Relaxed structures from a DFT study of a free-standing 0.66 nm thick (100) film of CoSi (P213); 12 atomic layers, both faces Co/Si-terminated and cut 0.87 Å above the next Co/Si layer, with 5.2 O atoms/nm² adsorbed in an ordered layer on the top face

They can include metastable forms, forms that only their symmetry keeps from distorting, and reference structures, such as a clean host or a free molecule. Many lattices were held, and may come from another functional.

A film (6 Co, 1 O and 6 Si atoms), relaxed in PBEsol:
13
Lattice="4.3833 0 0 0 4.3833 0 0 0 20.3" pbc="T T F"
Si 1.421 2.851 7.642
Co 0.62 0.67 7.69
Si 2.821 0.73 8.275
Co 3.654 2.89 8.467
Si 0.655 1.568 9.782
Co 1.538 3.777 9.768
Co 2.789 1.623 10.607
Si 3.685 3.766 10.579
Co 0.685 0.666 11.878
Si 1.603 3.003 12.141
Si 2.902 0.646 12.706
Co 3.713 2.89 12.714
O 0.901 2.048 13.378

A film (6 Co, 1 O and 6 Si atoms), relaxed in PBEsol:
13
Lattice="4.3833 0 0 0 4.3833 0 0 0 20.3" pbc="T T F"
Si 1.4 2.863 7.616
Co 0.592 0.673 7.653
Si 2.791 0.736 8.246
Co 3.625 2.902 8.448
Si 0.618 1.571 9.729
Co 1.533 3.786 9.769
Co 2.738 1.61 10.549
Si 3.665 3.739 10.586
Co 0.617 0.742 11.81
Si 1.481 2.958 12.162
Si 2.894 0.785 12.726
Co 3.758 2.804 12.706
O 2.372 3.781 13.601

A film (6 Co, 1 O and 6 Si atoms), relaxed in PBEsol:
13
Lattice="4.3833 0 0 0 4.3833 0 0 0 20.3" pbc="T T F"
Si 1.479 2.687 7.632
Co 0.674 0.506 7.695
Si 2.88 0.564 8.253
Co 3.714 2.711 8.468
Co 1.626 3.629 9.729
Si 0.72 1.419 9.792
Co 2.831 1.5 10.642
Si 3.739 3.628 10.565
Co 0.713 0.5 11.864
Si 1.577 2.734 12.253
Co 3.826 2.895 12.744
Si 2.959 0.577 12.773
O 2.441 1.95 13.705

A film (6 Co, 1 O and 6 Si atoms), relaxed in r2SCAN:
13
Lattice="4.3833 0 0 0 4.3833 0 0 0 20.3" pbc="T T F"
Si 1.481 2.679 7.632
Co 0.671 0.499 7.691
Si 2.876 0.565 8.243
Co 3.712 2.71 8.471
Co 1.623 3.63 9.721
Si 0.719 1.42 9.784
Co 2.825 1.51 10.641
Si 3.734 3.632 10.565
Co 0.709 0.505 11.854
Si 1.59 2.738 12.283
Si 2.957 0.577 12.769
Co 3.834 2.902 12.752
O 2.448 1.933 13.706

A film (6 Co, 1 O and 6 Si atoms, net moment 2.7 μB), relaxed in r2SCAN:
13
Lattice="4.3833 0 0 0 4.3833 0 0 0 20.3" pbc="T T F"
Co 0.677 0.526 7.625
Si 1.504 2.718 7.595
Si 2.875 0.58 8.208
Co 3.734 2.721 8.466
Co 1.623 3.684 9.72
Si 0.713 1.447 9.785
Si 3.739 3.643 10.544
Co 2.815 1.524 10.672
Co 0.681 0.503 11.858
Si 1.598 2.71 12.349
Si 2.923 0.54 12.764
Co 3.836 2.84 12.765
O 2.461 1.864 13.761

A film (6 Co, 1 O and 6 Si atoms), relaxed in PBEsol:
13
Lattice="4.3833 0 0 0 4.3833 0 0 0 20.3" pbc="T T F"
Si 1.598 2.811 7.547
Co 0.802 0.63 7.605
Si 3 0.692 8.186
Co 3.827 2.855 8.375
Si 0.818 1.527 9.691
Co 1.692 3.739 9.686
Co 2.974 1.565 10.527
Si 3.815 3.725 10.512
Co 0.768 0.685 11.808
Si 1.598 2.893 11.938
Co 3.807 2.869 12.707
Si 2.89 0.807 12.752
O 3.414 4.154 13.928

A film (6 Co, 1 O and 6 Si atoms), relaxed in r2SCAN:
13
Lattice="4.3833 0 0 0 4.3833 0 0 0 20.3" pbc="T T F"
Co 0.8 0.623 7.606
Si 1.602 2.803 7.554
Si 2.996 0.689 8.181
Co 3.828 2.849 8.38
Si 0.82 1.526 9.689
Co 1.691 3.738 9.684
Co 2.975 1.561 10.527
Si 3.811 3.722 10.519
Co 0.772 0.679 11.801
Si 1.601 2.887 11.937
Co 3.807 2.87 12.713
Si 2.874 0.815 12.753
O 3.428 4.191 13.917

A film (6 Co, 1 O and 6 Si atoms, net moment 1.2 μB), relaxed in r2SCAN:
13
Lattice="4.3833 0 0 0 4.3833 0 0 0 20.3" pbc="T T F"
Co 0.787 0.656 7.535
Si 1.605 2.864 7.502
Si 2.983 0.711 8.141
Co 3.842 2.864 8.379
Si 0.842 1.563 9.676
Co 1.725 3.792 9.67
Co 2.982 1.612 10.548
Si 3.833 3.758 10.514
Co 0.805 0.676 11.78
Si 1.597 2.88 11.932
Si 2.952 0.733 12.811
Co 3.821 2.81 12.766
O 3.229 4.033 14.008
